Relaxed point defects in Tm2PbTe (I41/amd)

Each is one defect in a periodic cell, named by the atoms that it adds and removes. Nearby atoms may have rearranged, and its site needn't be the most stable one. Unless it was free, the lattice is the bulk crystal's, which may come from another functional.

One Te vacancy (Pb12Te11Tm24), relaxed in r2SCAN+rVV10:
47
Lattice="3.0513 -9.154 -6.1375 3.0513 9.154 -6.1375 12.2054 24.4108 0" pbc="T T T"
Tm 6.101 1.527 -10.763
Tm 12.202 13.73 -10.802
Te 9.155 7.629 -10.737
Te 15.258 19.835 -10.739
Tm 6.102 -1.451 -7.718
Tm 6.101 4.502 -7.721
Pb 9.144 4.567 -7.676
Te 6.113 7.589 -7.673
Tm 6.103 10.679 -7.739
Pb 9.153 10.677 -7.7
Tm 12.206 10.677 -7.736
Te 12.204 13.731 -7.673
Pb 9.143 16.793 -7.673
Tm 12.204 16.786 -7.734
Te 12.155 19.836 -7.68
Tm 12.205 22.885 -7.729
Pb 15.266 22.894 -7.667
Pb 15.265 28.978 -7.671
Tm 9.175 7.626 -7.611
Tm 9.146 13.731 -7.611
Pb 15.257 16.784 -7.643
Tm 15.236 19.833 -7.612
Tm 15.344 25.935 -7.625
Tm 3.054 -1.521 -4.659
Tm 3.054 4.575 -4.662
Tm 9.155 10.68 -4.68
Tm 9.148 16.786 -4.661
Pb 3.048 -4.584 -4.593
Pb 3.061 1.526 -4.616
Tm 6.103 1.525 -4.585
Te 6.103 4.575 -4.601
Pb 3.053 7.638 -4.59
Pb 9.157 7.627 -4.605
Te 6.1 10.68 -4.608
Pb 9.154 13.732 -4.602
Te 12.205 16.781 -4.603
Pb 9.147 19.835 -4.618
Te 12.206 22.883 -4.599
Tm 6.103 7.633 -4.546
Tm 6.099 13.725 -4.548
Tm 12.207 13.734 -4.541
Tm 12.207 19.828 -4.545
Tm 12.206 25.935 -4.526
Te 3.039 4.616 -1.537
Tm 6.014 10.679 -1.49
Te 9.203 16.782 -1.531
Tm 12.212 22.885 -1.47
